Relaxed point defects in Ba2SrWO6 (C2/m)

Each is one defect in a periodic cell, named by the atoms that it adds and removes. Nearby atoms may have rearranged, and its site needn't be the most stable one. Unless it was free, the lattice is the bulk crystal's, which may come from another functional.

One interstitial W atom (Ba12O36Sr6W7, charge +5, atomic moments summing to 0.9 μB), loosely relaxed in r2SCAN:
61
Lattice="10.4439 0 -0.0158 5.222 -9.0542 -0.0079 -3.4142 0 -10.048" pbc="T T T"
Sr 1.859 -8.947 -9.995
Sr 7.063 -6.153 -10.001
Ba 7.8 -3.027 -9.199
O 4.158 -8.919 -9.007
O 9.357 -6.147 -8.999
O 4.07 -3.016 -9.037
Ba 3.655 -5.95 -8.904
Ba 3.661 -0.091 -8.916
O 1.28 -4.522 -8.467
O 1.285 -1.518 -8.456
O 6.007 -4.576 -8.386
W 0.083 -3.015 -8.385
O 6.014 -1.464 -8.391
O 11.714 -7.283 -8.256
O 6.514 -7.81 -8.22
W 5.291 -8.967 -7.496
W 10.513 -6.119 -7.507
W 5.119 -3.016 -7.489
O 9.59 -4.283 -7.208
O -0.874 -1.741 -7.213
O 4.22 -7.86 -6.518
O 9.45 -7.225 -6.517
O 4.193 -4.326 -6.488
O 4.193 -1.702 -6.492
O 6.64 -3.015 -6.336
Ba 6.931 -5.88 -6.218
Ba 6.918 -0.144 -6.22
O 11.558 -5.651 -6.002
Ba 1.999 -3.021 -5.963
O 1.09 -0.4 -5.973
Sr 8.771 -3.008 -5.261
Sr 8.603 -9.036 -5.05
Sr 3.398 -6.05 -5.036
O 10.808 -8.914 -3.952
O 5.601 -6.2 -3.957
Ba 5.31 -3.012 -3.907
O 7.933 -4.76 -3.764
O 10.755 -3.035 -3.845
O 7.94 -1.262 -3.767
Ba 5.166 -8.905 -3.592
Ba 10.39 -6.183 -3.609
O 13.119 -7.586 -3.444
O 7.921 -7.493 -3.428
O 2.825 -4.297 -3.31
O 2.809 -1.74 -3.319
W 12.208 -9.031 -2.617
W 6.987 -6.056 -2.61
W 1.612 -3.025 -2.599
O 5.992 -4.621 -1.846
O 6.025 -1.428 -1.829
Ba 8.62 -3.015 -1.7
O 11.26 -7.831 -1.461
O 6.049 -7.266 -1.457
O 11.369 -4.372 -1.485
O 0.915 -1.681 -1.471
Ba 3.52 -6.004 -1.355
Ba 3.525 -0.044 -1.367
O 8.411 -5.863 -1.307
O 8.422 -0.145 -1.314
Sr 5.625 -3.028 -0.296
O 3.193 -3.011 -0.129

O in place of one Ba atom (Ba11O37Sr6W6, charge -2), loosely relaxed in r2SCAN:
60
Lattice="10.4439 0 -0.0158 5.222 -9.0542 -0.0079 -3.4142 0 -10.048" pbc="T T T"
Sr -3.362 -0.002 -9.916
O 9.145 -5.823 -9.035
O 3.89 -3.311 -8.974
O -1.137 -0.057 -9.023
Ba 3.566 -6.017 -8.773
Ba 8.788 -3.056 -8.788
Ba 3.567 -0.064 -8.769
O 6.434 -7.801 -8.654
O 11.47 -7.168 -8.675
O 6.174 -1.901 -8.721
O 6.162 -4.593 -8.473
O 0.945 -4.501 -8.491
O 1.201 -1.378 -8.505
W 10.467 -5.968 -7.602
W 5.242 -3.119 -7.598
W 0.149 -0.019 -7.6
O 4.52 -7.606 -6.755
O 9.428 -7.313 -6.771
O 4.225 -1.76 -6.734
O -0.73 -1.4 -6.659
O 9.412 -4.608 -6.631
O 4.209 -4.442 -6.536
Ba 7.004 -6.09 -6.41
Ba 1.755 -3.014 -6.361
O 6.737 -9.014 -6.205
O 1.297 -5.852 -6.187
O 6.539 -3.203 -6.222
Sr 8.957 -9.047 -5.162
Sr 3.384 -6.275 -5.112
Sr 8.616 -2.837 -5.113
O 11.354 -8.623 -4.329
O 5.663 -6.11 -3.995
O 10.811 -3.002 -3.974
Ba 5.124 -3.283 -3.94
Ba 10.414 -5.853 -3.849
Ba 0.129 0 -3.79
O 2.698 -1.668 -3.597
O 8.047 -7.387 -3.522
O 7.937 -4.643 -3.533
O 2.669 -4.424 -3.49
O 5.43 -0.597 -3.49
O 8.048 -1.337 -3.305
O 13.538 -7.678 -3.241
W 6.996 -6.054 -2.592
W 1.725 -2.979 -2.581
W 12.347 -8.987 -2.461
O 11.155 -7.609 -1.844
O 5.918 -4.694 -1.715
O 6.089 -7.43 -1.6
O 11.159 -4.293 -1.613
O 0.755 -1.59 -1.647
Ba 3.559 -6.035 -1.251
Ba 8.696 -3.01 -1.275
Ba 3.575 -0.015 -1.349
O 8.29 -5.937 -1.175
O 3.074 -2.926 -1.204
O 6.286 -1.202 -1.195
O 13.576 -8.83 -1.014
Sr 10.466 -6.06 -0.103
Sr 5.23 -3.011 -0.09

O in place of one Sr atom (Ba12O37Sr5W6, charge +2), loosely relaxed in r2SCAN:
60
Lattice="10.4439 0 -0.0158 5.222 -9.0542 -0.0079 -3.4142 0 -10.048" pbc="T T T"
Sr 6.985 -6.055 -9.976
Sr 1.877 -2.98 -9.942
O -2.949 -0.542 -9.844
O -1.696 -0.262 -9.378
Ba 3.323 -6.363 -9.05
Ba 9.082 -9.001 -8.978
O 4.135 -2.711 -9.033
O 9.116 -6.026 -8.853
O 6.742 -1.168 -8.939
O 5.841 -7.886 -8.755
Ba 8.862 -3.136 -8.808
O 6.278 -4.147 -8.587
O 1.076 -4.752 -8.499
O 11.394 -7.461 -8.391
O 0.959 -1.402 -8.274
W 10.501 -6.069 -7.507
W 5.118 -3.154 -7.493
W 5.328 -9.038 -7.354
O 4.026 -7.737 -6.871
O 4.575 -1.48 -6.802
O 4.048 -4.369 -6.722
O -1.074 -1.283 -6.668
O 9.567 -4.559 -6.601
O 9.443 -7.312 -6.493
Ba 12.164 -9.029 -6.203
Ba 1.579 -3.209 -6.167
O 6.548 -3.042 -6.25
O 11.773 -5.979 -6.076
Ba 7.197 -5.933 -6.105
O 6.499 -8.761 -6.023
Sr 3.537 -6.126 -5.086
Sr 3.503 -0.064 -5.07
Sr 8.717 -2.936 -5.045
O 5.587 -6.064 -3.88
O 5.505 -0.01 -3.794
Ba 10.461 -6.095 -3.655
O 10.776 -3.062 -3.714
O 13.055 -7.685 -3.583
O 7.848 -4.646 -3.624
Ba 5.346 -2.998 -3.598
O 7.951 -7.375 -3.522
O 2.796 -4.381 -3.512
O 2.665 -1.702 -3.527
O 7.85 -1.365 -3.509
Ba 5.217 -9.022 -3.343
W 12.195 -9.039 -2.502
W 6.976 -6.019 -2.531
W 1.874 -3.12 -2.478
O 0.659 -1.781 -1.582
O 11.257 -7.691 -1.479
O 6.112 -7.343 -1.497
O 5.999 -4.648 -1.547
O 11.479 -4.485 -1.474
O 6.062 -1.338 -1.465
Ba 8.765 -9.029 -1.434
Ba 8.759 -3.022 -1.366
O 13.652 -8.978 -1.304
O 8.42 -5.893 -1.276
Ba 3.53 -6.186 -1.241
O 3.165 -2.824 -1.133

O in place of one Sr atom (Ba12O37Sr5W6, charge -2), loosely relaxed in r2SCAN:
60
Lattice="10.4439 0 -0.0158 5.222 -9.0542 -0.0079 -3.4142 0 -10.048" pbc="T T T"
Sr 7.068 -6.049 -10.015
Sr 1.876 -2.976 -9.993
O 6.423 -1.329 -9.458
O 9.273 -6.174 -9.062
O 4.164 -9.035 -9.033
Ba 3.345 -6.461 -8.999
O 4.094 -2.787 -9.023
Ba 8.617 -2.623 -8.966
Ba 4.115 -0.006 -8.909
O 1.121 -4.764 -8.572
O 6.322 -4.24 -8.564
O 6.438 -7.706 -8.354
O 11.483 -7.459 -8.285
O 1.123 -1.418 -8.309
O 6.234 -1.529 -8.012
W 10.49 -5.987 -7.587
W 5.343 -9.043 -7.53
W 5.116 -3.237 -7.487
O 4.015 -4.624 -7.008
O 9.419 -4.585 -6.808
O 4.248 -7.653 -6.701
O -1.044 -1.314 -6.653
O 9.455 -7.3 -6.55
O 4.153 -1.954 -6.429
Ba 7.054 -6.088 -6.269
Ba 1.669 -3.056 -6.266
Ba 12.331 -8.886 -6.227
O 11.731 -5.858 -6.096
O 6.447 -9.05 -5.953
O 6.379 -3.373 -6.036
Sr 3.527 -5.997 -5.1
Sr 8.661 -2.991 -5.123
Sr 3.48 -0.027 -5.116
O 5.601 -0.098 -3.965
O 5.635 -6.047 -3.913
O 10.843 -3.135 -3.927
Ba 10.45 -6.032 -3.759
O 13.027 -7.64 -3.679
Ba 5.233 -2.928 -3.656
Ba 5.202 -8.984 -3.494
O 7.972 -7.396 -3.492
O 8.001 -4.691 -3.539
O 2.852 -4.339 -3.505
O 2.737 -1.661 -3.521
O 7.966 -1.34 -3.479
W 12.167 -8.997 -2.56
W 7.004 -6.007 -2.536
W 1.778 -3.016 -2.542
O 11.076 -7.676 -1.697
O 0.818 -1.677 -1.667
O 6.036 -4.605 -1.616
O 11.332 -4.419 -1.577
O 6.049 -7.315 -1.55
O 6.064 -1.298 -1.524
Ba 8.612 -9.051 -1.394
O 13.572 -8.751 -1.366
Ba 3.564 -6.013 -1.35
Ba 8.828 -2.943 -1.311
O 8.365 -5.994 -1.171
O 3.168 -2.953 -1.173

O in place of one Sr atom (Ba12O37Sr5W6, charge +1, atomic moments summing to 0.9 μB), loosely relaxed in r2SCAN:
60
Lattice="10.4439 0 -0.0158 5.222 -9.0542 -0.0079 -3.4142 0 -10.048" pbc="T T T"
Sr 6.993 -6.06 -9.981
Sr 1.912 -2.986 -9.942
O -3.023 -0.345 -9.56
O -1.681 -0.197 -9.281
O 4.201 -2.694 -9.078
Ba 9.137 -8.975 -8.976
Ba 3.308 -6.364 -9.049
O 9.148 -6.07 -8.918
Ba 8.895 -3.089 -8.921
O 5.857 -7.847 -8.725
O 6.785 -1.171 -8.716
O 1.074 -4.736 -8.505
O 6.32 -4.152 -8.55
O 0.872 -1.391 -8.363
O 11.404 -7.449 -8.313
W 10.483 -6.03 -7.515
W 5.114 -3.163 -7.501
W 5.292 -9.041 -7.372
O 4.028 -7.725 -6.851
O 4.017 -4.409 -6.818
O 4.491 -1.52 -6.794
O 9.492 -4.537 -6.692
O -1.087 -1.283 -6.649
O 9.412 -7.278 -6.49
Ba 12.16 -9.012 -6.165
O 6.469 -3.064 -6.185
O 6.495 -8.818 -6.054
Ba 7.166 -5.94 -6.132
O 11.738 -5.919 -6.065
Ba 1.599 -3.168 -6.148
Sr 3.524 -6.101 -5.085
Sr 8.691 -2.959 -5.064
Sr 3.506 -0.043 -5.068
O 5.596 -6.101 -3.879
O 10.79 -3.221 -3.834
O 5.517 -0.085 -3.799
Ba 10.458 -6.07 -3.656
O 13.034 -7.695 -3.611
O 7.864 -4.688 -3.646
Ba 5.259 -2.997 -3.555
O 2.618 -1.713 -3.618
O 7.954 -7.424 -3.471
O 2.823 -4.405 -3.538
O 7.914 -1.375 -3.476
Ba 5.24 -9.04 -3.3
W 12.203 -9.048 -2.501
W 6.994 -6.027 -2.527
W 1.804 -3.087 -2.516
O 6.036 -4.641 -1.556
O 0.83 -1.805 -1.568
O 11.245 -7.703 -1.504
O 6.097 -7.324 -1.485
O 11.445 -4.498 -1.497
Ba 8.832 -3 -1.387
O 6.086 -1.333 -1.445
Ba 3.503 -0.034 -1.384
O 13.663 -8.951 -1.307
Ba 3.512 -6.077 -1.305
O 8.426 -5.888 -1.263
O 3.279 -2.955 -1.257

O in place of one Sr atom (Ba12O37Sr5W6, charge -1, atomic moments summing to 0.8 μB), loosely relaxed in r2SCAN:
60
Lattice="10.4439 0 -0.0158 5.222 -9.0542 -0.0079 -3.4142 0 -10.048" pbc="T T T"
Sr 7.015 -6.027 -10.014
Sr 1.92 -3.016 -9.991
O 6.536 -1.176 -9.474
O 4.167 -2.697 -9.1
Ba 3.274 -6.54 -9.021
O 9.215 -6.103 -9.021
O -1.044 -0.031 -9.036
Ba 9.005 -8.979 -8.862
Ba 8.821 -2.813 -8.923
O 1.115 -4.785 -8.557
O 6.363 -4.136 -8.613
O 6.475 -7.742 -8.354
O 11.385 -7.506 -8.285
O 1.136 -1.447 -8.309
O 6.358 -1.435 -8.154
W 10.476 -6.009 -7.569
W 5.114 -3.195 -7.545
W 0.106 -0.009 -7.52
O 4.037 -4.56 -7.014
O 9.458 -4.555 -6.776
O 4.255 -7.653 -6.731
O -1.054 -1.327 -6.663
O 4.221 -1.786 -6.614
O 9.393 -7.264 -6.52
Ba 7.051 -6.063 -6.268
Ba 12.312 -8.893 -6.175
Ba 1.662 -3.049 -6.223
O 11.739 -5.917 -6.097
O 6.398 -3.212 -6.125
O 1.221 -0.036 -5.947
Sr 3.528 -6.017 -5.1
Sr 8.662 -2.989 -5.11
Sr 3.477 -0.02 -5.091
O 5.641 -6.035 -3.942
O 10.825 -3.113 -3.886
O 5.599 -0.061 -3.934
Ba 10.44 -6.054 -3.744
O 13.078 -7.657 -3.606
Ba 5.245 -2.95 -3.635
Ba 5.228 -9.021 -3.472
O 7.961 -7.405 -3.475
O 7.983 -4.689 -3.539
O 2.842 -4.341 -3.535
O 2.731 -1.678 -3.525
O 7.954 -1.342 -3.473
W 12.172 -9.014 -2.52
W 6.984 -6.02 -2.54
W 1.79 -3.043 -2.529
O 11.11 -7.679 -1.637
O 6.01 -7.322 -1.563
O 6.012 -4.621 -1.629
O 11.352 -4.458 -1.589
O 0.851 -1.716 -1.602
O 6.01 -1.319 -1.542
Ba 8.84 -2.958 -1.377
Ba 3.406 -0.027 -1.39
O 13.54 -8.867 -1.266
Ba 3.524 -6.062 -1.341
O 8.329 -5.985 -1.16
O 3.201 -2.998 -1.178

O in place of one W atom (Ba12O37Sr6W5, charge +2), loosely relaxed in r2SCAN:
60
Lattice="10.4439 0 -0.0158 5.222 -9.0542 -0.0079 -3.4142 0 -10.048" pbc="T T T"
Sr 12.219 -9.021 -10.053
Sr 7.075 -6.054 -10.041
Sr 1.8 -3.107 -9.953
O 9.281 -6.347 -9.007
O 4.042 -3.03 -8.994
Ba 3.485 -0.174 -8.966
O 3.91 -9.005 -8.945
Ba 3.688 -6.037 -8.859
Ba 8.744 -2.907 -8.887
O 6.176 -7.615 -8.45
O 6.379 -4.393 -8.48
O 6.348 -1.686 -8.491
O 1.03 -1.293 -8.525
O 11.122 -7.614 -8.351
O 1.334 -4.612 -8.028
O 10.116 -6.693 -7.878
W 5.231 -9.027 -7.557
W 5.327 -3.045 -7.573
O 9.295 -7.411 -6.91
O 1.219 -5.206 -6.707
O 4.363 -4.436 -6.658
O -0.922 -1.416 -6.651
O 4.154 -7.723 -6.598
O 4.374 -1.668 -6.608
Ba 6.803 -6.054 -6.254
O 6.672 -3.067 -6.163
Ba 7.045 -0.255 -6.238
O 6.536 -8.984 -6.133
O 10.427 -4.727 -6.085
Ba 1.852 -2.712 -6.129
Sr 8.735 -9.018 -5.089
Sr 3.35 -5.998 -5.139
Sr 8.839 -3.122 -5.09
O 10.788 -8.928 -3.889
O 5.483 -5.943 -3.834
Ba 5.181 -9.003 -3.715
Ba 5.293 -3.046 -3.73
O 0.318 -2.694 -3.686
O 7.814 -7.403 -3.579
O 2.504 -4.384 -3.591
O 7.795 -1.409 -3.64
O 13.141 -7.708 -3.543
Ba 10.41 -6.07 -3.54
O 7.942 -4.711 -3.519
O 2.832 -1.694 -3.459
W 6.955 -0.053 -2.563
W 6.95 -6.042 -2.539
W 1.763 -2.984 -2.487
O 5.959 -7.368 -1.56
O 11.174 -4.35 -1.573
O 5.974 -1.385 -1.567
O 11.33 -7.742 -1.502
Ba 3.494 -6.045 -1.53
O 6.103 -4.685 -1.486
Ba 8.723 -3.011 -1.385
O 1.032 -1.628 -1.339
O 8.407 -0.149 -1.308
Ba 3.469 -0.024 -1.313
O 8.397 -6.149 -1.247
O 3.173 -3.247 -1.18

O in place of one W atom (Ba12O37Sr6W5, charge -2, atomic moments summing to 1.7 μB), loosely relaxed in r2SCAN:
60
Lattice="10.4439 0 -0.0158 5.222 -9.0542 -0.0079 -3.4142 0 -10.048" pbc="T T T"
O 9.112 -6.339 -9.03
O 3.961 -2.968 -8.982
O 3.875 -8.981 -8.899
O 1.151 -4.723 -8.905
O 11.137 -7.462 -8.779
Ba 3.445 -6.07 -8.705
O 6.308 -7.771 -8.584
O 6.337 -4.294 -8.554
Ba 8.811 -2.997 -8.616
Ba 3.512 -0.098 -8.616
O 6.233 -1.577 -8.383
O 0.922 -1.426 -8.448
O 10.334 -6.396 -8.26
W 5.274 -9.028 -7.504
W 5.26 -3.02 -7.524
O 4.35 -7.604 -6.654
O 4.286 -4.455 -6.733
O 9.382 -4.427 -6.565
Ba 7.272 -5.954 -6.458
Ba 1.508 -3.551 -6.515
O 4.209 -1.763 -6.534
O -1.008 -1.209 -6.505
Ba 12.164 -8.753 -6.378
O 9.5 -7.557 -6.319
O 6.62 -8.982 -6.158
O 6.542 -3.09 -6.108
O 1.657 -6.166 -6.022
Sr 3.691 -6.007 -4.964
Sr 8.71 -2.93 -4.974
Sr 3.469 -0.124 -4.924
O 5.902 -6.152 -4.054
Ba 10.476 -6.083 -4.049
O 0.561 -2.936 -3.99
O 5.779 -0.069 -4.015
Ba 5.268 -2.897 -3.762
Ba 0.055 -0.033 -3.75
O 13.346 -7.744 -3.405
O 8.113 -4.715 -3.402
O 2.875 -4.3 -3.418
O 8.099 -7.458 -3.282
O 8.025 -1.401 -3.266
O 2.832 -1.585 -3.219
W 12.214 -9.008 -2.507
W 7.035 -6.039 -2.537
W 1.764 -3.032 -2.5
O 5.956 -4.61 -1.771
O 11.165 -7.615 -1.738
O 11.173 -4.415 -1.701
O 5.922 -7.352 -1.593
O 0.662 -1.685 -1.595
O 5.84 -1.267 -1.622
Ba 8.705 -9.007 -1.169
Ba 3.551 -5.953 -1.245
Ba 8.735 -3.076 -1.25
O 8.212 -5.987 -0.989
O 2.97 -3.057 -0.997
O 8.156 -0.03 -0.986
Sr 10.415 -6.035 -0.077
Sr 5.236 -2.947 -0.095
Sr 10.408 -0.047 -0.057

O in place of one W atom (Ba12O37Sr6W5, charge -4), loosely relaxed in r2SCAN:
60
Lattice="10.4439 0 -0.0158 5.222 -9.0542 -0.0079 -3.4142 0 -10.048" pbc="T T T"
O 8.748 -6.181 -9.053
O 11.686 -7.579 -8.866
O 3.859 -3.128 -8.904
O -1.3 -0.274 -8.861
Ba 8.964 -8.715 -8.623
O 5.928 -7.571 -8.63
Ba 3.18 -5.984 -8.573
O 6.041 -1.609 -8.611
O 1.283 -1.133 -8.599
O 1.084 -4.36 -8.485
O 6.273 -4.288 -8.535
Ba 9.058 -3.675 -8.41
W 5.244 -2.993 -7.591
W 0.112 -0.007 -7.622
Ba 12.296 -9.051 -6.668
O 10.749 -6.304 -6.69
O 4.186 -1.668 -6.6
O -0.595 -1.461 -6.562
O 4.288 -7.84 -6.502
Ba 6.929 -6.05 -6.533
O 4.39 -4.395 -6.524
Ba 1.838 -2.982 -6.477
O 6.804 -8.843 -6.308
O 10.042 -7.51 -6.308
O 6.589 -2.779 -6.231
O 1.662 -6.351 -6.095
O 8.928 -4.75 -6.087
Sr 8.833 -9.009 -4.971
Sr 8.676 -2.845 -4.956
Sr 3.618 -6.062 -4.898
O 5.828 -6.067 -4.082
Ba 10.317 -5.795 -4.084
O 0.554 -3.06 -4.139
O 5.896 -0.179 -4.101
Ba 5.347 -9.037 -3.936
Ba 5.235 -3 -3.856
O 2.862 -4.239 -3.535
O 8.171 -7.248 -3.355
O 2.765 -1.525 -3.424
O 13.242 -7.581 -3.26
O 8.257 -1.207 -3.31
O 7.9 -4.476 -3.192
W 12.21 -9.006 -2.559
W 1.733 -3.031 -2.581
W 6.923 -5.993 -2.492
O 0.571 -1.676 -1.905
O 5.991 -7.536 -1.788
O 11.127 -4.373 -1.781
O 6.02 -1.486 -1.786
O 10.969 -7.814 -1.721
O 5.66 -4.781 -1.699
Ba 3.436 -0.021 -1.258
Ba 8.631 -2.882 -1.205
O 2.909 -2.895 -1.09
O 8.13 0 -0.973
O 7.96 -5.94 -0.911
Ba 3.528 -6.222 -0.783
Sr 10.245 -6.004 -0.214
Sr 5.176 -2.951 -0.1
Sr 0.078 -0.185 -0.144

O in place of one W atom (Ba12O37Sr6W5, charge +3, atomic moments summing to 0.9 μB), loosely relaxed in r2SCAN:
60
Lattice="10.4439 0 -0.0158 5.222 -9.0542 -0.0079 -3.4142 0 -10.048" pbc="T T T"
Sr 12.198 -8.997 -10.034
Sr 7.121 -6.056 -9.995
Sr 1.81 -3.051 -10.027
O 9.4 -6.294 -9.047
O 3.973 -3.026 -8.956
Ba 8.701 -2.859 -8.952
Ba 3.457 -0.162 -8.973
Ba 3.779 -6.036 -8.932
O -1.319 -0.031 -8.935
O 6.187 -7.696 -8.518
O 6.235 -4.473 -8.454
O 6.316 -1.738 -8.546
O 1.029 -1.366 -8.475
O 11.076 -7.668 -8.214
O 1.28 -4.62 -8.033
O 10.093 -6.685 -7.863
W 5.29 -3.037 -7.564
W 0.014 -0.003 -7.557
O 9.152 -7.284 -6.945
O 1.231 -5.265 -6.845
O 4.182 -7.696 -6.655
O 4.253 -4.347 -6.584
O 4.416 -1.599 -6.608
O -0.916 -1.427 -6.621
Ba 6.705 -6.07 -6.219
O 6.67 -3.109 -6.202
Ba 7.074 -0.286 -6.204
O 6.541 -8.976 -6.134
Ba 1.923 -2.619 -6.099
O 10.662 -4.833 -6.049
Sr 8.769 -8.949 -5.09
Sr 3.377 -6.026 -5.111
Sr 8.813 -3.12 -5.082
O 10.791 -8.88 -3.884
O 5.459 -5.97 -3.786
Ba 5.208 -9.04 -3.673
Ba 5.276 -3.043 -3.742
O 10.754 -2.804 -3.743
O 13.179 -7.748 -3.581
O 7.943 -4.776 -3.598
O 2.487 -4.427 -3.57
O 7.759 -1.448 -3.631
O 7.754 -7.472 -3.523
O 2.806 -1.704 -3.521
Ba 10.415 -6.061 -3.424
W 6.964 -0.042 -2.567
W 6.96 -6.042 -2.528
W 1.766 -2.986 -2.498
Ba 3.515 -6.043 -1.566
O 5.948 -1.343 -1.566
O 11.392 -7.698 -1.495
O 5.983 -7.304 -1.452
O 6.168 -4.622 -1.511
O 11.192 -4.3 -1.484
Ba 8.723 -3.009 -1.37
O 0.999 -1.577 -1.43
Ba 8.68 -9.053 -1.335
O 8.464 -6.11 -1.28
O 8.415 -0.158 -1.318
O 3.182 -3.191 -1.205

O in place of one W atom (Ba12O37Sr6W5, charge +1, atomic moments summing to 0.9 μB), loosely relaxed in r2SCAN:
60
Lattice="10.4439 0 -0.0158 5.222 -9.0542 -0.0079 -3.4142 0 -10.048" pbc="T T T"
Sr 7.025 0 -10.06
Sr 1.814 -3.074 -9.946
O 9.209 -6.348 -9.192
O 4.071 -3.093 -9.011
O -1.25 -0.016 -8.995
Ba 3.607 -6.047 -8.826
Ba 8.768 -2.927 -8.789
O 11.247 -7.361 -8.728
Ba 3.587 -0.026 -8.732
O 6.305 -1.651 -8.479
O 6.202 -7.603 -8.413
O 6.441 -4.376 -8.441
O 1.081 -1.28 -8.446
O 10.239 -6.507 -8.213
O 1.401 -4.516 -7.998
W 5.326 -3.064 -7.563
W 5.22 -9.012 -7.538
O 4.051 -7.709 -6.699
O 1.057 -5.123 -6.726
O 4.347 -4.415 -6.643
O 4.336 -1.687 -6.618
O -0.97 -1.357 -6.627
O 9.473 -7.528 -6.401
Ba 7.076 -6.115 -6.287
O 10.227 -4.551 -6.302
Ba 6.899 -0.147 -6.272
O 6.471 -8.942 -6.061
O 6.66 -3.021 -6.145
Ba 1.858 -2.712 -6.118
Sr 3.474 -6.021 -5.11
Sr 8.808 -3.049 -5.045
Sr 3.454 -0.07 -4.961
O 5.591 -6.051 -3.925
O 5.588 -0.131 -3.9
Ba 10.412 -6.155 -3.774
O 0.407 -2.711 -3.782
Ba 5.142 -9.033 -3.685
Ba 5.303 -3.052 -3.734
O 13.054 -7.72 -3.604
O 2.594 -4.398 -3.584
O 7.974 -4.747 -3.532
O 7.914 -1.42 -3.507
O 7.955 -7.443 -3.419
O 2.878 -1.742 -3.325
W 6.967 -6.057 -2.53
W 1.749 -3.055 -2.464
W 6.927 -0.062 -2.53
O 11.111 -4.447 -1.717
O 11.165 -7.747 -1.629
O 5.955 -7.399 -1.598
O 6.003 -4.686 -1.576
Ba 3.497 -6.089 -1.5
O 6.001 -1.407 -1.516
Ba 8.721 -3.032 -1.362
O 0.902 -1.73 -1.359
Ba 3.498 -0.045 -1.281
O 8.346 -0.007 -1.25
O 8.292 -6.037 -1.135
O 3.084 -3.293 -1.07
Sr 10.438 -6.052 -0.044

O in place of one W atom (Ba12O37Sr6W5, charge -1, atomic moments summing to 2.6 μB), loosely relaxed in r2SCAN:
60
Lattice="10.4439 0 -0.0158 5.222 -9.0542 -0.0079 -3.4142 0 -10.048" pbc="T T T"
O 9.122 -6.289 -9.045
O 3.988 -3.01 -8.975
O 3.903 -8.998 -8.932
O 11.163 -7.406 -8.813
Ba 3.374 -6.023 -8.705
O 1.051 -4.561 -8.732
O 6.389 -4.292 -8.551
Ba 8.906 -3.09 -8.64
Ba 3.532 -0.069 -8.646
O 6.298 -7.733 -8.526
O 0.986 -1.382 -8.463
O 6.234 -1.567 -8.381
O 10.325 -6.389 -8.256
W 5.257 -9.036 -7.529
W 5.304 -3.034 -7.539
O 4.321 -4.462 -6.716
O 4.261 -7.659 -6.649
O -0.976 -1.307 -6.572
O 4.243 -1.774 -6.535
Ba 12.138 -8.826 -6.384
Ba 7.171 -6.042 -6.405
O 9.561 -4.603 -6.359
Ba 1.685 -3.298 -6.425
O 9.5 -7.536 -6.331
O 6.579 -8.978 -6.136
O 1.596 -6.034 -6.103
O 6.605 -3.114 -6.131
Sr 3.641 -6.022 -4.99
Sr 8.727 -2.944 -4.97
Sr 3.471 -0.113 -4.94
O 5.819 -6.094 -4.027
Ba 10.448 -6.055 -4.001
O 0.543 -2.911 -3.977
O 5.763 -0.088 -4.022
Ba 5.275 -2.948 -3.772
Ba 0.036 -0.021 -3.732
O 13.284 -7.724 -3.446
O 8.066 -4.69 -3.386
O 2.846 -4.311 -3.449
O 8.061 -7.431 -3.328
O 2.839 -1.609 -3.253
O 8.04 -1.395 -3.323
W 12.2 -9.025 -2.524
W 7.01 -6.039 -2.521
W 1.762 -3.032 -2.501
O 11.152 -7.652 -1.724
O 5.926 -4.647 -1.709
O 11.178 -4.424 -1.703
O 5.915 -7.376 -1.614
O 0.686 -1.689 -1.582
O 5.873 -1.301 -1.636
Ba 3.526 -5.982 -1.298
Ba 8.74 -3.056 -1.266
Ba 8.703 -9.03 -1.208
O 8.192 -6.006 -0.993
O 2.987 -3.06 -1.012
O 8.186 -0.026 -1.035
Sr 10.399 -6.046 -0.077
Sr 5.249 -2.956 -0.09
Sr 10.418 -0.047 -0.055

O in place of one W atom (Ba12O37Sr6W5, charge -3, atomic moments summing to 0.9 μB), loosely relaxed in r2SCAN:
60
Lattice="10.4439 0 -0.0158 5.222 -9.0542 -0.0079 -3.4142 0 -10.048" pbc="T T T"
O 9.086 -6.339 -8.987
O 1.375 -4.834 -9.028
O 3.967 -2.906 -8.963
O 3.834 -8.946 -8.896
O 11.067 -7.507 -8.727
Ba 3.528 -6.074 -8.748
O 6.283 -7.757 -8.574
O 6.312 -4.289 -8.587
Ba 8.715 -2.901 -8.641
Ba 3.489 -0.091 -8.554
O 0.855 -1.406 -8.478
O 6.245 -1.569 -8.372
O 10.271 -6.456 -8.173
W 5.241 -9.015 -7.487
W 5.261 -3.019 -7.513
O 4.303 -4.463 -6.739
O 9.365 -4.353 -6.68
Ba 1.447 -3.714 -6.661
O 4.354 -7.581 -6.633
Ba 7.345 -5.961 -6.486
O 4.241 -1.785 -6.485
O -1.079 -1.171 -6.513
Ba 12.106 -8.688 -6.388
O 9.389 -7.651 -6.404
O 6.583 -9.042 -6.159
O 6.569 -3.103 -6.118
O 1.649 -6.156 -5.903
Sr 8.749 -2.933 -4.995
Sr 3.709 -5.983 -4.932
Sr 3.443 -0.133 -4.917
O 5.944 -6.231 -4.086
Ba 10.49 -6.137 -3.997
O 0.603 -2.909 -4.009
O 5.78 -0.003 -4.013
Ba 5.278 -2.848 -3.796
Ba 0.055 -0.032 -3.74
O 8.148 -4.753 -3.477
O 13.386 -7.748 -3.36
O 2.918 -4.288 -3.364
O 8.007 -1.411 -3.299
O 8.124 -7.486 -3.25
O 2.855 -1.58 -3.144
W 7.048 -6.034 -2.566
W 12.226 -9.008 -2.5
W 1.77 -3.033 -2.5
O 6.004 -4.564 -1.866
O 11.188 -7.621 -1.7
O 11.135 -4.411 -1.73
O 5.822 -1.27 -1.68
O 5.938 -7.316 -1.573
O 0.647 -1.68 -1.581
Ba 8.718 -3.066 -1.249
Ba 8.713 -8.999 -1.13
Ba 3.606 -5.885 -1.128
O 8.25 -5.955 -1.031
O 8.145 -0.108 -0.973
O 2.929 -3.081 -0.946
Sr 10.43 -6.023 -0.07
Sr 5.231 -2.927 -0.092
Sr 10.385 -0.02 -0.053
